Relaxed structures from a DFT study of an O vacancy holding one H in amorphous InGaZnO4 of low density (5.53 g/cm³)

They can include metastable forms and reference structures, such as a clean host or a free molecule. Learned potentials proposed many of the starting structures, and made any amorphous part.

A periodic cell (Ga24HIn24O95Zn24, charge +1), relaxed in HSE06:
168
Lattice="13.2654 0 0 0 13.2654 0 0 0 13.2654" pbc="T T T"
In 7.591 1.768 0.068
Ga 2.807 1.724 0.299
O 11.398 3.021 0.259
Zn 10.35 9.539 0.688
Zn 13.137 2.203 0.778
O 6.699 8.719 0.819
O 5.504 4.155 0.922
O 3.583 8.669 1.033
O 6.327 0.411 1.073
O 7.956 5.779 1.139
O 8.702 10.775 1.054
Zn 9.963 5.97 1.276
O 4.184 11.976 1.271
O 1.937 0.464 1.365
In 5.087 10.013 1.398
In 9.995 12.444 1.369
Ga 2.352 11.913 1.498
O 3.025 2.955 1.634
Zn 3.723 4.732 1.572
O 8.192 2.865 1.721
Ga 7.104 4.32 1.796
Ga 7.566 7.454 1.769
O 9.414 7.837 1.794
O 12.079 12.557 1.823
Zn 10.2 3.019 1.887
O 11.296 9.791 2.353
Ga 5.447 13.009 2.517
O 10.683 4.76 2.583
O 10.171 1.235 2.667
O 0.13 2.121 2.718
Zn 3.37 7.841 2.741
O 1.435 11.068 2.806
O 4.042 6.036 2.894
Zn 8.069 10.718 2.913
O 6.152 11.181 2.967
In 2.311 1.683 3.105
Zn 12.698 10.927 3.055
Ga 10.239 8.627 3.25
O 6.649 7.372 3.363
O 9.234 12.197 3.435
O 3.931 0.375 3.504
In 12.034 0.706 3.456
O 3.901 9.841 3.481
O 6.722 4.569 3.625
Ga 5.524 6.016 3.935
O 6.456 0.491 4.027
In 8.483 0.848 3.96
O 11.262 7.387 4.133
O 8.843 9.408 4.124
Ga 11.053 5.545 4.155
O 2.164 8.02 4.204
Ga 1.995 9.904 4.187
Zn 0.016 3.196 4.517
Ga 5.217 10.566 4.516
O 0.061 9.766 4.622
O 12.241 12.295 4.624
O 1.908 2.833 4.697
Zn 7.455 8.321 4.847
Ga 8.046 4.273 4.893
O 8.942 2.673 4.962
O 9.411 5.552 5.041
Ga 4.898 0.36 5.097
O 12.528 4.904 5.055
Zn 10.316 11.773 5.055
O 11.902 1.961 5.198
O 4.838 6.29 5.603
O 6.001 9.373 5.614
In 12.163 8.439 5.678
O 4.835 11.902 5.733
In 2.886 7.042 5.833
O 2.099 10.874 5.798
O 9.468 0.191 5.925
Ga 10.327 1.906 6.042
O 11.066 10.336 6.13
O 4.37 1.679 6.184
In -0.001 11.254 6.177
In 2.95 3.34 6.387
O 2.018 5.219 6.428
O 7.163 4.513 6.45
Ga 0.195 5.521 6.535
O 0.374 7.317 6.525
O 7.705 7.387 6.538
Ga 9.281 6.489 6.663
Zn 6.139 6.029 7.044
O 10.665 7.645 7.104
In 3.595 10.786 7.188
O 1.413 2.435 7.501
O 3.07 8.384 7.451
O 7.127 1.781 7.557
In 6.482 8.989 7.594
Zn 8.541 0.415 7.651
Ga 5.366 2.209 7.651
O 4.517 3.842 7.705
O 9.91 2.194 7.829
In 10.184 9.538 7.8
O 9.566 5.141 7.863
O 13.199 9.826 7.86
O 12.993 12.471 7.937
In 8.193 3.545 7.962
Zn 1.126 8.377 8.029
O 8.235 9.986 8.002
O 12.719 4.799 8.079
O 2.737 12.379 8.232
In 1.206 0.572 8.328
O 5.09 10.276 8.509
O 5.84 7.258 8.571
Ga 0.431 3.412 8.743
In 3.59 7.024 9.131
Ga 12.689 11.053 9.143
O 4.839 1.398 9.195
H 2.393 4.633 9.33
In 10.968 5.497 9.275
O 7.981 12.838 9.27
O 6.935 4.263 9.437
Zn 4.929 4.677 9.435
O 10.919 10.572 9.415
O 13.006 1.882 9.509
Zn 11.002 2.169 9.498
O 1.492 7.273 9.529
Zn 7.921 10.863 9.626
Zn 6.285 0.344 9.765
O 1.832 4.011 9.824
Ga 3.215 12.46 9.993
O 2.177 0.71 10.298
O 11.516 7.245 10.326
O 11.215 3.869 10.473
Zn 6.221 7.474 10.52
O 9.095 6.048 10.603
O 4.954 12.33 10.588
O 10.156 0.96 10.695
Zn 3.853 1.978 10.69
O 6.933 9.306 10.662
In 4.953 10.154 10.657
O 2.89 10.755 10.679
O 4.28 8.144 10.936
O 0.014 11.125 10.876
Ga 7.749 4.897 10.964
In 0.179 7.148 11.054
Zn 0.604 1.415 11.226
O 4.211 3.839 11.241
Ga 8.737 13.199 11.17
Zn 10.489 10.498 11.261
O 8.684 11.357 11.355
O 7.033 0.594 11.644
O 6.313 5.925 11.619
Ga 10.133 7.154 11.642
Ga 1.453 10.293 11.671
In 2.121 4.453 11.903
O 0.285 5.352 11.989
O 7.284 3.541 12.179
O 1.303 8.527 12.156
O 9.65 8.833 12.188
Zn 11.768 4.514 12.275
O 4.054 1.133 12.435
Zn 10.846 1.533 12.392
Ga 5.569 4.403 12.396
O 12.7 0.8 12.594
O 1.432 2.61 12.627
In 3.19 7.661 12.618
In 7.688 9.906 12.623
O 5.696 10.743 12.689
In 5.362 12.802 12.681
O 10.902 6.139 12.922
O 11.093 11.142 12.949
O 9.303 0.503 13.147
O 3.199 5.689 13.128
In 12.837 12.114 13.142
O 1.458 11.331 13.216

A periodic cell (Ga24HIn24O95Zn24, charge +1), relaxed in r2SCAN:
168
Lattice="13.2654 0 0 0 13.2654 0 0 0 13.2654" pbc="T T T"
In 7.62 1.762 0.067
O 11.363 3.017 0.229
Ga 2.819 1.715 0.297
Zn 10.335 9.53 0.684
Zn 13.118 2.211 0.761
O 6.685 8.684 0.81
O 5.534 4.205 0.882
O 3.565 8.689 1.035
O 8.691 10.762 1.041
O 6.332 0.412 1.062
O 8.011 5.758 1.166
Zn 10.007 5.977 1.252
O 4.201 11.989 1.271
In 10.018 12.43 1.338
O 1.941 0.447 1.363
In 5.1 10.02 1.409
Ga 2.367 11.902 1.486
O 3.105 2.933 1.633
Zn 3.756 4.73 1.564
O 8.194 2.831 1.778
Ga 7.115 4.308 1.802
Ga 7.577 7.436 1.773
O 9.431 7.84 1.776
O 12.122 12.53 1.79
Zn 10.209 3.027 1.882
O 11.3 9.794 2.34
O 10.762 4.761 2.541
Ga 5.455 13.027 2.522
O 10.217 1.23 2.614
O 0.145 2.152 2.689
Zn 3.421 7.83 2.737
O 1.448 11.056 2.796
O 4.075 6.025 2.914
Zn 8.084 10.714 2.904
Zn 12.715 10.911 3.035
O 6.179 11.198 2.967
In 2.327 1.672 3.093
Ga 10.251 8.621 3.247
In 12.082 0.687 3.41
O 6.659 7.368 3.373
O 9.254 12.196 3.399
O 3.954 0.381 3.544
O 3.926 9.859 3.475
O 6.716 4.542 3.634
In 8.512 0.877 3.9
O 6.483 0.525 4.01
Ga 5.551 6.006 3.984
Ga 11.055 5.534 4.143
O 11.303 7.374 4.098
O 8.86 9.415 4.127
O 2.197 8.015 4.19
Ga 2.023 9.9 4.178
Zn 0.029 3.195 4.502
Ga 5.249 10.586 4.52
O 0.085 9.754 4.612
O 12.251 12.271 4.592
O 1.919 2.853 4.67
O 9.02 2.685 4.938
Ga 8.064 4.261 4.883
Zn 7.479 8.307 4.854
O 9.383 5.595 4.959
Zn 10.318 11.745 5.015
Ga 4.961 0.425 5.126
O 12.495 4.868 5.109
O 11.97 1.915 5.174
O 5.976 9.339 5.601
O 4.862 6.236 5.665
In 12.171 8.428 5.668
O 4.897 11.945 5.738
In 2.916 7.028 5.817
O 2.125 10.848 5.806
O 9.483 0.158 5.88
Ga 10.389 1.846 6.005
O 11.077 10.334 6.117
O 4.48 1.786 6.204
In 0.006 11.258 6.165
In 3.001 3.343 6.342
O 2.045 5.208 6.413
O 7.229 4.481 6.469
Ga 0.221 5.5 6.535
O 0.416 7.307 6.503
O 7.766 7.412 6.545
Ga 9.298 6.47 6.633
O 10.708 7.623 7.104
In 3.662 10.827 7.169
Zn 5.926 5.646 7.266
O 7.173 1.751 7.489
O 1.469 2.462 7.482
O 3.043 8.38 7.487
Zn 8.555 0.36 7.605
In 6.511 8.865 7.569
Ga 5.475 2.348 7.705
O 4.575 3.994 7.711
O 9.769 5.068 7.711
O 10.012 2.093 7.797
In 10.172 9.52 7.789
In 8.372 3.474 7.915
O 13.181 9.835 7.874
O 12.985 12.486 7.926
Zn 1.141 8.443 7.952
O 8.218 9.983 7.979
O 12.953 4.931 8.244
O 2.776 12.421 8.189
In 1.202 0.596 8.316
O 5.117 10.187 8.485
O 5.822 7.149 8.576
Ga 0.64 3.453 8.836
H 0.866 6.316 9.053
In 3.671 7.095 9.108
Ga 12.664 11.082 9.143
O 4.838 1.508 9.198
O 7.957 12.845 9.243
In 10.998 5.535 9.254
O 7.134 4.097 9.367
Zn 3.851 4.577 9.449
O 10.893 10.606 9.402
O 13.037 1.934 9.502
Zn 11.055 2.158 9.478
O 1.163 7.148 9.473
Zn 7.902 10.868 9.591
Zn 6.278 0.418 9.739
O 2.069 3.757 9.929
Ga 3.224 12.461 9.964
O 2.146 0.665 10.302
O 11.461 7.34 10.306
O 11.071 3.869 10.452
O 9.084 6.097 10.496
Zn 6.296 7.42 10.506
O 4.972 12.336 10.533
O 10.192 0.916 10.65
O 6.95 9.262 10.633
In 4.985 10.151 10.629
O 2.897 10.723 10.587
Zn 3.748 2.015 10.665
Ga 7.811 4.827 10.856
O 4.295 8.134 10.924
O 0.01 11.13 10.877
Ga 8.731 13.203 11.125
Zn 0.61 1.459 11.224
Zn 10.457 10.515 11.242
O 4.212 3.848 11.334
In 0 7.197 11.268
O 8.65 11.357 11.329
O 7.029 0.606 11.618
O 6.417 5.896 11.588
Ga 10.057 7.176 11.601
Ga 1.484 10.315 11.632
In 2.076 4.434 11.923
O 0.193 5.277 11.856
O 1.35 8.522 12.06
O 7.382 3.535 12.19
Zn 11.677 4.478 12.227
O 9.618 8.849 12.185
Ga 5.669 4.374 12.339
O 4.019 1.11 12.386
Zn 10.837 1.527 12.35
O 12.686 0.806 12.569
In 3.235 7.637 12.625
In 7.675 9.892 12.609
O 1.397 2.598 12.693
O 5.68 10.732 12.665
In 5.366 12.81 12.652
O 10.927 6.19 12.867
O 11.091 11.122 12.931
O 9.311 0.484 13.111
In 12.853 12.109 13.087
O 3.016 5.712 13.231
O 1.493 11.317 13.189

A periodic cell (Ga24HIn24O95Zn24, charge +1), relaxed in HSE06:
168
Lattice="13.2654 0 0 0 13.2654 0 0 0 13.2654" pbc="T T T"
In 7.615 1.76 0.065
O 11.373 3.01 0.24
Ga 2.82 1.708 0.297
Zn 10.343 9.539 0.679
Zn 13.124 2.209 0.763
O 6.702 8.72 0.824
O 5.53 4.227 0.88
O 6.309 0.427 1.047
O 3.591 8.672 1.022
O 8.706 10.778 1.033
O 7.997 5.778 1.163
Zn 9.997 5.986 1.264
O 4.193 11.976 1.27
In 10.01 12.439 1.346
O 1.956 0.443 1.373
In 5.097 10.025 1.398
Ga 2.361 11.897 1.486
O 3.101 2.931 1.628
Zn 3.749 4.738 1.553
O 8.195 2.853 1.74
Ga 7.114 4.321 1.789
Ga 7.577 7.453 1.774
O 9.428 7.847 1.779
O 12.096 12.533 1.792
Zn 10.204 3.029 1.885
O 11.321 9.775 2.334
Ga 5.46 13.028 2.511
O 10.209 1.237 2.642
O 10.746 4.768 2.554
O 0.148 2.122 2.693
Zn 3.413 7.825 2.729
O 1.455 11.043 2.798
O 4.072 6.021 2.915
Zn 8.088 10.723 2.897
Zn 12.724 10.899 3.042
O 6.177 11.206 2.955
In 2.338 1.676 3.087
Ga 10.258 8.621 3.24
In 12.073 0.682 3.415
O 6.66 7.367 3.369
O 9.258 12.202 3.401
O 3.974 0.404 3.53
O 3.933 9.861 3.47
O 6.733 4.553 3.627
In 8.522 0.867 3.928
O 6.499 0.529 3.998
Ga 5.554 6.004 3.969
Ga 11.064 5.54 4.147
O 11.299 7.38 4.109
O 8.863 9.412 4.105
O 2.215 8.018 4.2
Ga 2.035 9.898 4.185
Zn 0.031 3.176 4.497
Ga 5.25 10.596 4.505
O 0.097 9.752 4.633
O 12.271 12.271 4.591
O 1.92 2.811 4.681
Zn 7.478 8.318 4.847
O 9.009 2.684 4.946
Ga 8.071 4.27 4.883
O 9.405 5.584 4.985
Zn 10.336 11.762 5.021
Ga 4.977 0.446 5.106
O 12.502 4.856 5.096
O 11.961 1.906 5.172
O 4.861 6.238 5.646
O 5.994 9.374 5.598
In 12.166 8.435 5.673
O 4.9 11.964 5.714
In 2.917 7.005 5.808
O 2.145 10.852 5.807
O 9.486 0.169 5.887
Ga 10.385 1.859 6.006
O 11.082 10.342 6.119
O 4.487 1.789 6.197
In 0.024 11.255 6.162
In 2.991 3.326 6.344
O 2.038 5.191 6.374
O 7.246 4.509 6.469
Ga 0.217 5.486 6.526
O 0.384 7.288 6.497
O 7.772 7.434 6.539
Ga 9.296 6.486 6.64
O 10.687 7.661 7.087
Zn 5.908 5.651 7.247
In 3.681 10.888 7.155
O 7.173 1.778 7.472
O 1.484 2.445 7.499
O 3.034 8.316 7.479
Zn 8.541 0.389 7.609
In 6.498 8.873 7.555
Ga 5.472 2.35 7.704
O 4.56 3.984 7.702
O 9.757 5.103 7.744
O 10.01 2.123 7.793
In 10.145 9.541 7.764
In 8.372 3.496 7.906
Zn 1.136 8.408 7.938
O 13.219 9.84 7.856
O 13.009 12.473 7.919
O 8.2 9.978 7.989
O 12.949 4.907 8.228
O 2.782 12.431 8.204
In 1.203 0.589 8.325
O 5.087 10.178 8.473
O 5.826 7.165 8.566
Ga 0.635 3.441 8.835
H 0.851 6.3 9.055
In 3.682 7.09 9.102
Ga 12.672 11.062 9.125
O 4.85 1.515 9.2
O 7.956 12.853 9.245
In 10.996 5.515 9.279
O 7.155 4.062 9.379
Zn 3.832 4.575 9.449
O 10.907 10.574 9.384
O 13.041 1.918 9.494
Zn 11.056 2.152 9.483
O 1.131 7.132 9.473
Zn 7.888 10.877 9.593
Zn 6.279 0.422 9.755
O 2.044 3.77 9.94
Ga 3.223 12.46 9.979
O 2.145 0.66 10.299
O 11.467 7.302 10.33
O 11.13 3.864 10.462
O 9.094 6.06 10.535
Zn 6.281 7.427 10.503
O 4.974 12.331 10.531
O 6.93 9.277 10.646
In 4.975 10.152 10.628
O 2.903 10.742 10.636
O 10.178 0.929 10.663
Zn 3.757 2.005 10.672
Ga 7.797 4.815 10.864
O 4.28 8.144 10.923
O 0.012 11.115 10.857
Ga 8.731 13.2 11.124
Zn 0.612 1.454 11.224
Zn 10.461 10.499 11.23
O 4.194 3.835 11.344
In 0.008 7.186 11.269
O 8.661 11.357 11.322
O 7.036 0.594 11.63
O 6.398 5.885 11.567
Ga 10.057 7.164 11.617
Ga 1.468 10.316 11.64
In 2.069 4.429 11.928
O 0.21 5.3 11.92
O 1.345 8.52 12.054
O 7.353 3.525 12.192
O 9.611 8.841 12.179
Ga 5.652 4.375 12.336
Zn 11.689 4.487 12.252
O 4.004 1.082 12.386
Zn 10.842 1.514 12.366
O 12.693 0.793 12.57
In 3.223 7.642 12.616
In 7.679 9.907 12.608
In 5.367 12.807 12.65
O 1.403 2.592 12.693
O 5.687 10.744 12.665
O 10.922 6.189 12.886
O 11.101 11.114 12.916
O 9.308 0.488 13.128
In 12.837 12.108 13.103
O 3.02 5.719 13.204
O 1.459 11.308 13.204
